Relaxed point defects in Ca3P2 (C2/m)

Each is one defect in a periodic cell, named by the atoms that it adds and removes. Nearby atoms may have rearranged, and its site needn't be the most stable one. Unless it was free, the lattice is the bulk crystal's, which may come from another functional.

One P vacancy (Ca36P23, charge -3), relaxed in r2SCAN:
59
Lattice="-8.5634 6.6922 0.0048 6.9582 2.2307 10.6815 1.6053 8.9229 -10.6863" pbc="T T T"
Ca -1.495 11.303 -10.284
Ca -5.164 13.345 -7.644
Ca 0.597 8.943 -7.118
Ca -2.542 11.319 -6.738
P 3.223 8.922 -5.623
P -5.349 11.179 -5.531
P -1.616 8.964 -5.209
P -1.535 13.39 -5.002
Ca -4.434 8.937 -3.978
Ca 4.206 11.121 -4.009
Ca -4.393 13.411 -3.993
Ca 1.023 4.478 -3.676
Ca 1.027 8.936 -3.713
Ca 1.067 13.362 -3.652
Ca -1.771 6.702 -3.022
Ca -1.752 11.148 -3.029
Ca -1.69 15.582 -3.016
P 0.892 6.724 -2.067
P -7.643 8.965 -2.003
P 0.884 11.115 -2.009
P 0.922 15.588 -1.977
P -2.93 4.504 -1.47
P -2.917 8.896 -1.462
P 5.652 11.193 -1.393
P -2.922 13.349 -1.4
Ca 2.982 6.704 -0.304
Ca 3.017 11.146 -0.304
Ca -5.554 4.572 -0.176
Ca -5.555 8.813 -0.183
Ca 8.421 11.181 -0.11
Ca 0.055 4.474 -0.004
Ca -0.01 8.925 -0.001
Ca 0.032 13.348 0.012
Ca 5.53 8.902 0.316
Ca -3.096 11.044 0.371
Ca -3.035 6.684 0.483
P 2.784 4.503 1.389
P 2.75 13.32 1.401
P 2.906 8.935 1.463
P -0.806 2.212 1.91
P -0.697 6.702 1.896
P 7.721 8.933 1.94
P -0.895 11.163 2.002
Ca 1.783 2.295 3.048
Ca 1.809 6.666 3.075
Ca 1.72 11.17 3.052
Ca -1.173 4.486 3.517
Ca -1.14 8.869 3.576
Ca -1.045 13.401 3.603
Ca 4.488 4.294 3.923
Ca -4.102 6.682 4.011
Ca 4.413 8.936 3.995
P 1.61 8.919 5.149
P 1.628 4.42 5.152
P 5.333 6.664 5.486
P -3.132 8.896 5.694
Ca 2.532 6.674 6.701
Ca -0.527 8.921 7.07
Ca 5.225 4.476 7.662

One P vacancy (Ca36P23, charge +1), loosely relaxed in r2SCAN:
59
Lattice="-8.5634 6.6922 0.0048 6.9582 2.2307 10.6815 1.6053 8.9229 -10.6863" pbc="T T T"
Ca -1.422 11.149 -10.368
Ca -5.237 13.386 -7.625
Ca 0.544 8.946 -7.06
Ca -2.575 11.153 -6.674
P 3.171 8.92 -5.524
P -5.371 11.158 -5.522
P -1.633 8.922 -5.15
P -1.589 13.379 -5.165
Ca -4.459 8.919 -3.976
Ca 4.09 11.161 -3.982
Ca -4.395 13.386 -4.012
Ca 1.017 4.497 -3.655
Ca 1.027 13.414 -3.658
Ca 1.005 8.884 -3.646
Ca -1.729 11.153 -3.066
Ca -1.781 6.692 -3.042
Ca -1.742 15.621 -3.045
P -7.618 8.91 -2.024
P 0.916 11.166 -2.03
P 0.888 15.619 -1.97
P 0.784 6.689 -1.911
P 5.666 11.159 -1.46
P -2.914 13.38 -1.465
P -2.845 4.472 -1.409
P -2.853 8.901 -1.4
Ca 2.99 6.695 -0.322
Ca -5.487 8.863 -0.286
Ca 3.034 11.183 -0.298
Ca 0.072 4.286 -0.119
Ca 0.047 9.091 -0.117
Ca 0.011 13.412 -0.008
Ca -0.006 17.821 -0.02
Ca 5.517 8.913 0.293
Ca -3.05 11.169 0.304
Ca -2.826 6.68 0.435
P 2.848 4.465 1.439
P 2.845 8.917 1.443
P -5.56 6.687 1.494
P 2.889 13.395 1.461
P -0.849 2.266 1.961
P 7.667 8.93 1.978
P -0.886 11.107 1.973
Ca 1.748 2.228 3.058
Ca 1.752 6.692 3.054
Ca 1.728 11.153 3.063
Ca -1.051 4.509 3.6
Ca -1.06 8.864 3.608
Ca -1.05 13.368 3.62
Ca 4.404 4.453 3.995
Ca 4.421 8.933 3.987
Ca -4.228 6.688 4.083
P 1.575 4.484 5.119
P 1.58 8.896 5.124
P 5.331 6.691 5.519
P -3.213 8.927 5.526
Ca 2.54 6.683 6.692
Ca -0.573 8.895 7.025
Ca 5.242 4.45 7.62
Ca 1.457 6.726 10.395

One P vacancy (Ca36P23, charge -1, atomic moments summing to 0.5 μB), relaxed in r2SCAN:
59
Lattice="-8.5634 6.6922 0.0048 6.9582 2.2307 10.6815 1.6053 8.9229 -10.6863" pbc="T T T"
Ca -1.46 11.251 -10.333
Ca -5.174 13.332 -7.598
Ca 0.583 8.931 -7.107
Ca -2.542 11.24 -6.704
P 3.237 8.926 -5.613
P -5.353 11.17 -5.527
P -1.605 8.95 -5.188
P -1.566 13.384 -5.064
Ca -4.438 8.932 -3.974
Ca 4.178 11.139 -3.996
Ca -4.411 13.399 -3.985
Ca 1.024 4.476 -3.666
Ca 1.033 8.937 -3.702
Ca 1.051 13.369 -3.653
Ca -1.759 6.702 -3.03
Ca -1.745 11.148 -3.035
Ca -1.713 15.595 -3.035
P 0.896 6.721 -2.045
P -7.672 8.958 -1.994
P 0.888 11.127 -2.002
P 0.89 15.592 -1.98
P -2.933 4.492 -1.457
P -2.927 8.893 -1.451
P 5.657 11.173 -1.417
P -2.918 13.361 -1.421
Ca 2.999 6.701 -0.3
Ca 3.022 11.149 -0.296
Ca -5.569 8.825 -0.226
Ca 0.049 4.476 -0.014
Ca -0.004 8.919 -0.017
Ca 0.026 13.357 -0.002
Ca 5.548 8.903 0.318
Ca -3.071 11.08 0.336
Ca -3.035 6.687 0.422
P 2.827 4.477 1.413
P 2.815 13.359 1.425
P 2.919 8.929 1.47
P -0.808 2.215 1.919
P -0.76 6.697 1.923
P 7.762 8.935 1.929
P -0.887 11.155 1.987
Ca 1.761 2.312 3.087
Ca 1.784 6.668 3.075
Ca 1.727 11.159 3.059
Ca -1.121 4.473 3.556
Ca -1.09 8.887 3.602
Ca -1.048 13.401 3.606
Ca 4.467 4.359 3.951
Ca -4.093 6.697 4.026
Ca 4.391 8.936 4.016
P 1.62 4.437 5.156
P 1.61 8.924 5.159
P 5.339 6.678 5.497
P -3.157 8.909 5.64
Ca 2.528 6.681 6.701
Ca -0.54 8.922 7.068
Ca 5.218 4.477 7.638
Ca 1.388 6.785 10.452
Ca 6.826 2.249 10.563

One P vacancy (Ca36P23, charge +2, atomic moments summing to 0.2 μB), relaxed in r2SCAN:
59
Lattice="-8.5634 6.6922 0.0048 6.9582 2.2307 10.6815 1.6053 8.9229 -10.6863" pbc="T T T"
Ca -1.426 11.146 -10.365
Ca -5.249 13.388 -7.628
Ca 0.541 8.96 -7.059
Ca -2.609 11.166 -6.665
P 3.162 8.916 -5.518
P -5.39 11.164 -5.529
P -1.646 8.936 -5.154
P -1.572 13.391 -5.171
Ca -4.497 8.938 -3.958
Ca 4.045 11.161 -3.952
Ca -4.391 13.374 -4.016
Ca 1.003 4.519 -3.66
Ca 0.989 8.867 -3.647
Ca 1.034 13.442 -3.634
Ca -1.808 6.703 -3.065
Ca -1.719 11.159 -3.073
Ca -1.744 15.628 -3.032
P -7.593 8.906 -2.06
P 0.944 11.17 -2.06
P 0.722 6.689 -1.863
P 0.878 15.619 -1.933
P 5.666 11.16 -1.459
P -2.918 13.379 -1.48
P -2.836 4.463 -1.414
P -2.847 8.912 -1.394
Ca 2.977 6.698 -0.338
Ca -5.489 8.866 -0.286
Ca 3.036 11.189 -0.298
Ca 0.094 4.226 -0.172
Ca 0.058 9.157 -0.165
Ca 0.01 13.42 -0.006
Ca -0.033 17.813 -0.035
Ca 5.505 8.905 0.288
Ca -3.065 11.184 0.3
Ca -2.846 6.678 0.352
P 2.828 4.475 1.437
P 2.822 8.911 1.437
P -5.494 6.686 1.504
P 2.883 13.394 1.464
P -0.822 2.266 1.93
P 7.653 8.94 1.981
P -0.893 11.096 1.965
Ca 1.77 2.214 3.047
Ca 1.869 6.696 3.11
Ca 1.735 11.158 3.052
Ca -1.06 13.369 3.612
Ca -1.013 4.391 3.671
Ca -1.018 8.954 3.686
Ca 4.416 4.433 3.99
Ca 4.448 8.95 3.972
Ca -4.272 6.68 4.118
P 1.571 4.479 5.117
P 1.581 8.894 5.132
P 5.313 6.685 5.501
P -3.202 8.908 5.519
Ca 2.555 6.672 6.695
Ca -0.559 8.866 7.051
Ca 5.248 4.43 7.611
Ca 1.46 6.716 10.404

One interstitial P atom (Ca36P25, charge +3), relaxed in r2SCAN:
61
Lattice="-8.5634 6.6922 0.0048 6.9582 2.2307 10.6815 1.6053 8.9229 -10.6863" pbc="T T T"
Ca -1.424 11.135 -10.398
Ca -5.345 13.4 -7.702
Ca 0.48 8.952 -7.135
Ca -2.61 11.286 -6.708
P 3.123 8.909 -5.598
P -5.32 11.234 -5.535
P -1.671 9.041 -5.225
P -1.391 13.726 -5.22
Ca -4.422 8.979 -3.987
Ca -4.718 13.448 -3.868
Ca 0.888 8.873 -3.762
Ca 3.715 11.074 -3.818
Ca 0.999 4.441 -3.711
Ca 1.136 13.61 -3.636
Ca -1.776 6.698 -3.049
Ca -1.716 11.183 -3.02
Ca -1.834 15.645 -2.933
P 1.006 11.2 -2.208
P -7.595 8.849 -2.111
P 0.845 6.68 -1.999
P 0.778 15.626 -1.832
P 5.559 11.17 -1.525
P -2.973 13.367 -1.512
P -2.786 4.459 -1.44
P -2.779 8.927 -1.402
Ca -5.478 8.898 -0.364
Ca 2.962 6.676 -0.28
Ca 2.96 11.222 -0.271
Ca 0.077 4.208 -0.204
Ca 0.092 9.153 -0.21
Ca -0.034 13.474 -0.016
Ca 0.006 17.806 -0.028
Ca 5.43 8.929 0.269
Ca -3.031 11.183 0.321
Ca -2.929 6.675 0.379
P 2.836 4.443 1.446
P -5.657 6.675 1.351
P 2.77 8.913 1.442
P 2.934 13.455 1.466
P -0.793 2.18 1.828
P -0.724 11.231 1.815
P 7.547 8.924 1.972
P -1.317 6.675 2.776
Ca 1.77 2.138 2.96
Ca 1.678 6.683 3.138
Ca 1.889 11.244 3.055
Ca -1.024 13.367 3.576
Ca -0.813 4.107 3.708
Ca -0.759 9.261 3.662
Ca -4.38 6.659 3.845
Ca 4.371 4.391 3.928
Ca 4.483 8.9 3.935
P -1.736 6.682 4.987
P 1.743 4.387 5.168
P 1.762 8.914 5.178
P -2.94 8.563 5.429
P 5.394 6.565 5.46
Ca 2.734 6.641 6.633
Ca -0.401 8.746 7.06
Ca 5.257 4.383 7.647
Ca 1.473 6.693 10.323

One interstitial P atom (Ca36P25, charge -3), relaxed in r2SCAN:
61
Lattice="-8.5634 6.6922 0.0048 6.9582 2.2307 10.6815 1.6053 8.9229 -10.6863" pbc="T T T"
Ca -1.516 11.311 -10.164
P -2.238 13.393 -8.397
Ca -5.126 13.408 -7.735
Ca 0.609 8.971 -7.088
Ca -2.605 11.302 -6.649
P 3.178 8.916 -5.501
P -5.36 11.173 -5.502
P -1.596 8.955 -5.163
P -1.524 13.384 -4.85
Ca -4.396 8.944 -3.998
Ca 4.245 11.12 -4.021
Ca -4.441 13.398 -3.938
Ca 1.016 4.489 -3.685
Ca 1.001 8.938 -3.66
Ca 1.097 13.35 -3.668
Ca -1.745 6.688 -3.002
Ca -1.75 11.174 -3.022
Ca -1.655 15.583 -2.984
P -7.659 8.964 -2.064
P 0.931 6.703 -2.031
P 0.838 11.119 -1.97
P 0.985 15.606 -2.001
P -2.872 4.47 -1.512
P -2.874 8.884 -1.417
P 5.677 11.198 -1.429
P -2.955 13.401 -1.374
Ca -5.53 8.983 -0.346
Ca 3.024 11.103 -0.346
Ca -5.501 4.481 -0.162
Ca 2.982 6.724 -0.222
Ca 0.04 0.083 0.019
Ca 0.025 4.448 -0.031
Ca -0.043 8.9 -0.023
Ca 0.029 13.367 -0.006
Ca 5.56 8.957 0.318
Ca -3.01 11.15 0.303
Ca -3.076 6.533 0.538
P -5.92 6.907 1.339
P 2.562 13.189 1.347
P 2.974 4.478 1.471
P 2.956 8.942 1.508
P -0.608 6.72 1.837
P -0.751 2.204 1.899
P 7.689 8.946 1.983
P -1.002 11.087 2.123
Ca 1.756 2.293 3.049
Ca 1.839 6.619 3.126
Ca 1.697 11.125 3.051
Ca -1.35 4.474 3.439
Ca -0.986 8.781 3.641
Ca -0.981 13.424 3.618
Ca 4.592 4.424 3.964
Ca 4.465 8.955 3.998
Ca -4.244 6.531 4.072
P 1.727 4.438 5.19
P 1.641 8.913 5.188
P 5.386 6.714 5.494
P -3.158 8.852 5.532
Ca 2.539 6.674 6.736
Ca -0.558 8.923 7.049
Ca 5.2 4.474 7.669

One interstitial P atom (Ca36P25, charge +2, atomic moments summing to 0.5 μB), relaxed in r2SCAN:
61
Lattice="-8.5634 6.6922 0.0048 6.9582 2.2307 10.6815 1.6053 8.9229 -10.6863" pbc="T T T"
Ca -1.271 11.294 -10.41
P -2.764 13.385 -8.755
Ca -5.435 13.406 -7.448
Ca 0.502 9.014 -7.061
Ca -2.62 11.254 -6.516
P 3.199 8.95 -5.527
P -5.381 11.135 -5.526
P -1.631 8.975 -5.138
P -1.595 13.382 -4.995
Ca -4.451 8.882 -3.935
Ca 4.074 11.204 -3.935
Ca -4.574 13.376 -3.855
Ca 1.02 13.438 -3.656
Ca 1.016 4.406 -3.649
Ca 1.038 8.993 -3.642
Ca -1.655 6.74 -3.101
Ca -1.86 15.635 -3.051
Ca -1.729 11.157 -2.993
P 1.011 6.694 -2.066
P -7.604 8.845 -1.984
P 0.928 11.22 -1.962
P 0.695 15.631 -1.954
P -2.808 4.456 -1.621
P -2.883 8.862 -1.423
P 5.621 11.231 -1.422
P -2.925 13.372 -1.405
Ca -5.49 8.818 -0.26
Ca 3.034 6.691 -0.224
Ca 3.024 11.269 -0.236
Ca 8.436 11.105 -0.072
Ca -0.162 13.448 -0.069
Ca 0.186 4.43 -0.017
Ca 0.092 8.941 -0.007
Ca -2.857 6.566 0.251
Ca 5.489 8.963 0.283
Ca -2.98 11.101 0.326
P 2.961 4.374 1.469
P -5.523 6.334 1.482
P 2.911 9.003 1.473
P 3.023 13.758 1.48
P -0.68 2.217 1.887
P -0.73 6.672 1.905
P -0.746 11.156 1.924
P 7.567 8.944 2.041
Ca 1.787 6.686 3.084
Ca 1.776 2.304 3.199
Ca 1.747 11.064 3.211
Ca -1.142 4.456 3.539
Ca -1.058 8.888 3.567
Ca -1.056 13.326 3.612
Ca 4.534 8.945 3.947
Ca 4.426 4.442 4.006
Ca -4.174 6.597 4.139
P 1.582 4.477 5.143
P 1.611 8.899 5.141
P 5.383 6.675 5.5
P -3.232 8.897 5.513
Ca 2.672 6.693 6.537
Ca -0.571 8.862 6.995
Ca 5.279 4.396 7.589
Ca 1.439 6.701 9.969

One interstitial P atom (Ca36P25, charge -2, atomic moments summing to 0.5 μB), relaxed in r2SCAN:
61
Lattice="-8.5634 6.6922 0.0048 6.9582 2.2307 10.6815 1.6053 8.9229 -10.6863" pbc="T T T"
Ca -1.515 11.332 -10.202
P -2.37 13.611 -8.448
Ca -5.202 13.363 -7.677
Ca 0.562 8.983 -7.069
Ca -2.636 11.346 -6.681
P 3.158 8.941 -5.497
P -5.366 11.173 -5.503
P -1.627 8.99 -5.179
P -1.528 13.394 -4.891
Ca -4.4 8.933 -3.995
Ca 4.206 11.143 -3.976
Ca -4.51 13.406 -3.901
Ca 1.013 4.446 -3.681
Ca 0.986 8.959 -3.661
Ca 1.092 13.374 -3.669
Ca -1.721 6.688 -3.045
Ca -1.752 11.189 -3.035
Ca -1.696 15.584 -2.974
P 0.96 6.692 -2.069
P -7.633 8.925 -2.018
P 0.853 11.143 -1.976
P 0.921 15.611 -1.966
P -2.853 4.463 -1.529
P -2.864 8.875 -1.434
P 5.688 11.208 -1.402
P -2.963 13.385 -1.383
Ca -5.499 8.899 -0.307
Ca 3.031 11.101 -0.332
Ca 2.975 6.693 -0.216
Ca -0.009 0.024 0.008
Ca 0.075 4.428 -0.037
Ca 0.014 8.926 -0.025
Ca 0.027 13.349 0.008
Ca 5.543 8.934 0.314
Ca -3.006 11.131 0.294
Ca -2.962 6.58 0.443
P -5.761 6.754 1.441
P 2.604 13.205 1.361
P 2.976 4.418 1.468
P 2.948 8.929 1.501
P -0.553 6.723 1.805
P -0.777 2.23 1.915
P 7.659 8.956 2.001
P -0.974 11.086 2.093
Ca 1.743 2.298 3.1
Ca 1.867 6.613 3.126
Ca 1.71 11.124 3.06
Ca -1.361 4.552 3.414
Ca -0.983 8.785 3.627
Ca -1.004 13.405 3.616
Ca 4.581 4.409 3.968
Ca 4.471 8.962 3.987
Ca -4.266 6.592 4.182
P 1.711 4.442 5.185
P 1.642 8.907 5.175
P 5.383 6.704 5.484
P -3.15 8.874 5.563
Ca 2.596 6.679 6.691
Ca -0.538 8.903 7.053
Ca 5.227 4.452 7.672
Ca 1.45 6.666 10.441

One interstitial Ca atom (Ca37P24, charge +1, atomic moments summing to 0.2 μB), loosely relaxed in r2SCAN:
61
Lattice="-8.5634 6.6922 0.0048 6.9582 2.2307 10.6815 1.6053 8.9229 -10.6863" pbc="T T T"
Ca -1.406 11.175 -10.398
Ca -5.258 13.39 -7.73
Ca 0.541 9.253 -7.146
Ca -2.639 11.208 -6.628
P -5.521 11.213 -5.636
P 3.056 8.857 -5.517
Ca 0.822 6.666 -5.341
P -1.485 8.892 -5.178
P -1.62 13.385 -5.128
Ca -4.299 8.963 -4.009
Ca 4.162 11.158 -4.01
Ca -4.49 13.3 -3.857
Ca 1.046 13.456 -3.615
Ca 1.222 4.15 -3.469
Ca 1.036 9.24 -3.538
Ca -1.698 6.678 -2.971
Ca -1.775 11.22 -2.996
Ca -1.757 15.617 -3.019
P 1.077 6.711 -2.35
P 0.824 11.308 -1.88
P 0.817 15.633 -1.893
P -7.781 8.76 -1.85
P -2.876 4.465 -1.477
P 5.632 11.159 -1.456
P -2.78 8.841 -1.438
P -2.822 13.445 -1.388
Ca 3.047 6.657 -0.36
Ca -5.492 8.942 -0.364
Ca 3.019 11.17 -0.29
Ca 0.012 4.45 -0.012
Ca -8.545 6.701 0.015
Ca 0.003 8.891 -0.018
Ca -0.019 13.395 -0.015
Ca -3.023 11.125 0.247
Ca 5.563 8.947 0.333
Ca -3.015 6.666 0.358
P 2.906 8.9 1.415
P 2.945 4.463 1.454
P -5.679 6.695 1.46
P 2.911 13.404 1.464
P -0.794 2.377 1.867
P -0.771 6.66 1.902
P -0.838 10.99 1.865
P 7.485 8.952 2.347
Ca 1.791 2.28 3.003
Ca 1.789 6.692 3.026
Ca 1.727 11.091 3.015
Ca -1.08 13.079 3.501
Ca -1.044 4.502 3.635
Ca -1.037 8.841 3.608
Ca 4.478 8.911 3.901
Ca 4.418 4.458 3.999
Ca -4.255 6.645 4.048
P 1.635 4.483 5.167
P 1.645 8.95 5.155
P 5.529 6.745 5.533
P -3.236 8.89 5.504
Ca 2.631 6.724 6.645
Ca -0.556 8.876 7.057
Ca 5.205 4.427 7.634
Ca 1.444 6.7 10.345

P in place of one Ca atom (Ca35P25, charge +1), relaxed in r2SCAN:
60
Lattice="-8.5634 6.6922 0.0048 6.9582 2.2307 10.6815 1.6053 8.9229 -10.6863" pbc="T T T"
Ca 1.543 8.922 -10.528
Ca -1.465 11.146 -10.341
P 0.656 11.091 -8.564
Ca -5.351 13.411 -7.568
Ca -2.663 11.279 -6.739
Ca 0.393 8.95 -6.606
P -5.464 11.203 -5.538
P -2.148 8.944 -5.381
P 3.148 8.919 -5.38
P -1.59 13.389 -5.118
Ca -4.607 8.919 -3.979
P 1.419 8.916 -3.855
Ca 4.016 11.166 -3.879
Ca -4.5 13.344 -3.882
Ca 0.974 4.511 -3.68
Ca 1.02 13.408 -3.64
Ca -1.589 6.948 -3.249
Ca -1.61 10.955 -3.231
Ca -1.773 15.616 -3.025
P 1.289 10.724 -2.565
P 1.315 7.135 -2.516
P -7.635 8.969 -1.966
P 0.832 15.587 -1.881
P -2.814 8.912 -1.473
P -2.792 4.482 -1.441
P 5.631 11.173 -1.418
P -2.811 13.349 -1.428
Ca 3.056 6.659 -0.311
Ca -5.485 8.892 -0.265
Ca 2.949 11.159 -0.296
Ca 0.073 8.893 -0.061
Ca -0.06 4.215 0.181
Ca -0.074 13.638 0.21
Ca -2.969 6.688 0.288
Ca 5.503 8.942 0.302
Ca -2.953 11.136 0.297
P 2.901 4.429 1.448
P 2.849 8.891 1.381
P 2.801 13.444 1.398
P -5.644 6.695 1.584
P -0.682 11.152 1.823
P -0.776 6.659 1.875
P 7.525 9.002 2.162
Ca 1.692 2.227 3.121
Ca 1.747 6.68 3.062
Ca 1.867 11.149 3.128
Ca -1.005 8.939 3.559
Ca -1.057 13.296 3.627
Ca -1.044 4.494 3.662
Ca 4.406 8.847 3.883
Ca 4.324 4.432 4.071
Ca -4.092 6.693 4.068
P 1.504 8.861 5.141
P 1.583 4.481 5.185
P 5.352 6.683 5.521
P -3.186 8.923 5.538
Ca 2.612 6.737 6.691
Ca -0.606 8.882 7.076
Ca 5.225 4.444 7.653
Ca 1.454 6.754 10.394

P in place of one Ca atom (Ca35P25, charge +3), relaxed in r2SCAN:
60
Lattice="-8.5634 6.6922 0.0048 6.9582 2.2307 10.6815 1.6053 8.9229 -10.6863" pbc="T T T"
Ca -1.445 11.11 -10.394
Ca -5.225 13.32 -7.574
Ca 0.617 8.913 -7.107
Ca -2.502 11.157 -6.648
P -5.291 11.112 -5.503
P 2.723 8.913 -5.268
P -1.646 13.396 -5.175
P -1.084 8.947 -4.912
P 0.982 8.941 -3.853
Ca 3.99 11.145 -3.915
Ca -4.523 13.389 -3.919
Ca 0.967 4.55 -3.749
Ca -4.842 8.936 -3.713
Ca 0.982 13.392 -3.706
Ca -1.738 6.778 -3.056
Ca -1.776 15.609 -3.068
Ca -1.751 11.12 -3.035
P 1.098 7.176 -2.514
P 1.091 10.715 -2.542
P -7.552 8.959 -2.097
P 0.863 15.551 -1.939
P 5.619 11.149 -1.48
P -2.802 4.467 -1.444
P -2.924 8.931 -1.432
P -2.902 13.375 -1.449
Ca 2.975 6.753 -0.356
Ca 2.935 11.113 -0.349
Ca -5.575 8.903 -0.179
Ca -0.061 8.939 -0.051
Ca -0.025 17.798 0.007
Ca -0.078 4.287 0.114
Ca -0.079 13.568 0.116
Ca -3.037 6.682 0.276
Ca 5.507 8.942 0.293
Ca -3.079 11.181 0.325
P 2.783 4.512 1.424
P 2.88 8.924 1.447
P 2.891 13.364 1.445
P -5.666 6.664 1.62
P -0.759 11.176 1.797
P -0.851 2.196 1.94
P -0.941 6.709 2.024
P 7.644 8.893 2.011
Ca 1.773 11.159 3.044
Ca 1.743 2.23 3.125
Ca 1.708 6.733 3.072
Ca -0.986 4.398 3.636
Ca -0.989 9.049 3.6
Ca -1.049 13.3 3.596
Ca -3.687 6.69 3.781
Ca 4.3 4.469 4.036
Ca 4.498 8.91 3.996
P 1.58 4.473 5.174
P 1.688 8.974 5.187
P 5.359 6.691 5.506
P -3.238 8.91 5.484
Ca 2.588 6.697 6.701
Ca -0.599 8.825 7.014
Ca 5.252 4.431 7.606
Ca 1.444 6.697 10.414

P in place of one Ca atom (Ca35P25, charge -1), relaxed in r2SCAN:
60
Lattice="-8.5634 6.6922 0.0048 6.9582 2.2307 10.6815 1.6053 8.9229 -10.6863" pbc="T T T"
Ca 1.59 8.967 -10.528
Ca -1.426 11.122 -10.376
P 0.652 11.06 -8.539
Ca -5.261 13.496 -7.684
Ca -2.557 11.27 -6.772
Ca 0.676 8.979 -6.302
P 3.578 8.961 -5.821
P -5.469 11.294 -5.494
P -2.038 8.974 -5.365
P -1.517 13.367 -5.127
Ca -4.434 13.566 -4.064
Ca -4.586 8.991 -4.036
Ca 4.024 10.995 -4.024
Ca 0.92 4.595 -3.58
Ca 1.049 13.183 -3.573
Ca -1.724 6.969 -3.265
Ca -1.702 10.989 -3.219
Ca -1.731 15.604 -3.111
P 1.619 8.213 -2.953
P 1.132 10.439 -2.546
P -7.7 8.968 -1.996
P 0.848 15.498 -1.96
P 0.532 6.705 -1.66
P -2.872 4.431 -1.5
P -2.921 9 -1.502
P 5.62 11.152 -1.475
P -2.778 13.382 -1.461
Ca 3.018 6.781 -0.482
Ca 2.916 11.116 -0.407
Ca -5.53 8.982 -0.338
Ca -0.037 8.94 0.023
Ca -0.044 4.412 0.122
Ca -2.968 6.704 0.158
Ca -0.078 13.655 0.225
Ca 5.524 8.967 0.274
Ca -2.994 11.211 0.298
P -5.632 6.714 1.3
P 2.893 4.537 1.42
P 2.848 8.926 1.382
P 2.828 13.408 1.373
P -0.737 11.22 1.882
P -1.022 6.711 2.1
P 7.517 9.064 2.197
Ca 1.765 2.191 2.99
Ca 1.681 6.741 3.02
Ca 1.873 11.18 3.09
Ca -1.015 9.038 3.643
Ca -0.968 4.437 3.713
Ca -1.016 13.373 3.68
Ca 4.515 8.914 3.829
Ca -3.914 6.718 3.867
Ca 4.323 4.481 4.048
P 1.525 8.914 5.146
P 1.603 4.445 5.205
P 5.345 6.733 5.504
P -3.151 8.978 5.529
Ca 2.575 6.723 6.649
Ca -0.596 8.877 7.095
Ca 5.186 4.424 7.603
Ca 1.457 6.702 10.314

P in place of one Ca atom (Ca35P25, charge +2, atomic moments summing to 0.5 μB), loosely relaxed in r2SCAN:
60
Lattice="-8.5634 6.6922 0.0048 6.9582 2.2307 10.6815 1.6053 8.9229 -10.6863" pbc="T T T"
Ca 1.551 8.91 -10.57
Ca -1.46 11.135 -10.355
P 0.691 11.059 -8.614
Ca -5.316 13.41 -7.585
Ca 0.387 8.932 -6.742
Ca -2.652 11.26 -6.738
P -5.438 11.19 -5.55
P -2.035 8.939 -5.318
P 2.985 8.908 -5.32
P -1.598 13.389 -5.139
Ca -4.585 8.925 -3.971
Ca 4.052 11.177 -3.912
Ca -4.473 13.325 -3.909
Ca 0.977 4.474 -3.703
P 1.455 8.914 -3.741
Ca 1.024 13.431 -3.658
Ca -1.626 6.904 -3.227
Ca -1.65 10.988 -3.205
Ca -1.777 15.614 -3.055
P 1.236 10.722 -2.558
P 1.263 7.126 -2.513
P -7.644 8.957 -1.973
P 0.831 15.585 -1.897
P -2.786 4.474 -1.454
P -2.828 8.922 -1.471
P 5.608 11.166 -1.443
P -2.84 13.351 -1.447
Ca 3.046 6.675 -0.323
Ca -5.51 8.898 -0.261
Ca 2.941 11.154 -0.31
Ca 0.015 8.914 -0.015
Ca -0.077 4.203 0.178
Ca -2.991 6.683 0.238
Ca -0.079 13.643 0.189
Ca 5.489 8.943 0.292
Ca -2.993 11.149 0.297
P 2.839 4.457 1.431
P 2.809 8.889 1.378
P 2.811 13.428 1.396
P -5.629 6.686 1.589
P -0.711 11.18 1.809
P -0.948 6.667 2.027
P 7.552 8.993 2.112
Ca 1.735 2.199 3.106
Ca 1.671 6.687 3.062
Ca 1.83 11.167 3.09
Ca -0.99 9.028 3.603
Ca -1.066 13.322 3.614
Ca -1.002 4.384 3.685
Ca -3.729 6.683 3.821
Ca 4.365 8.848 3.901
Ca 4.319 4.46 4.042
P 1.534 8.887 5.146
P 1.594 4.473 5.181
P 5.353 6.693 5.516
P -3.228 8.917 5.508
Ca 2.607 6.731 6.69
Ca -0.603 8.88 7.071
Ca 5.226 4.44 7.634
Ca 1.452 6.74 10.388

P in place of one Ca atom (Ca35P25, charge -2, atomic moments summing to 0.5 μB), relaxed in r2SCAN:
60
Lattice="-8.5634 6.6922 0.0048 6.9582 2.2307 10.6815 1.6053 8.9229 -10.6863" pbc="T T T"
Ca 1.601 8.916 -10.564
Ca -1.414 11.129 -10.347
P 0.73 11.012 -8.563
Ca -5.238 13.522 -7.69
Ca -2.609 11.298 -6.741
Ca 0.652 8.915 -6.48
P 3.522 8.97 -5.701
P -5.455 11.233 -5.534
P -1.981 9.005 -5.395
P -1.544 13.405 -5.147
Ca -4.504 8.993 -4.05
Ca -4.444 13.479 -4.067
Ca 3.588 11.042 -3.819
Ca 0.943 4.557 -3.566
Ca 1.022 13.597 -3.606
Ca -1.538 7.068 -3.33
Ca -1.607 11.14 -3.204
Ca -1.859 15.737 -3.159
P 1.384 7.381 -2.96
P 0.998 11.267 -2.11
P -7.692 8.949 -1.958
P 0.712 15.725 -1.874
P -2.857 9.032 -1.555
P -2.941 4.334 -1.53
P 5.57 11.163 -1.476
P -2.895 13.398 -1.508
P 0.294 6.511 -1.302
Ca 2.94 6.704 -0.483
Ca -5.457 8.911 -0.359
Ca 2.99 11.223 -0.264
Ca 0.043 9.18 -0.175
Ca -2.778 6.66 0.045
Ca -0.013 13.441 -0.045
Ca 0.021 4.175 0.222
Ca 5.54 8.918 0.243
Ca -3.006 11.222 0.261
P -5.524 6.702 1.322
P 2.917 4.458 1.424
P 2.839 8.901 1.358
P 2.87 13.466 1.444
P -0.771 11.22 1.875
P 7.547 9.054 2.144
P -1.055 6.6 2.179
Ca 1.844 2.134 3.037
Ca 1.663 6.686 2.992
Ca 1.838 11.19 3.093
Ca -0.969 9 3.573
Ca -0.995 13.397 3.63
Ca -0.964 4.337 3.749
Ca -3.879 6.705 3.845
Ca 4.479 8.922 3.812
Ca 4.378 4.474 4.042
P 1.583 8.924 5.11
P 1.634 4.484 5.199
P 5.395 6.751 5.48
P -3.064 8.989 5.479
Ca 2.705 6.767 6.598
Ca -0.563 8.938 7.041
Ca 5.162 4.367 7.591
Ca 1.427 6.714 10.301
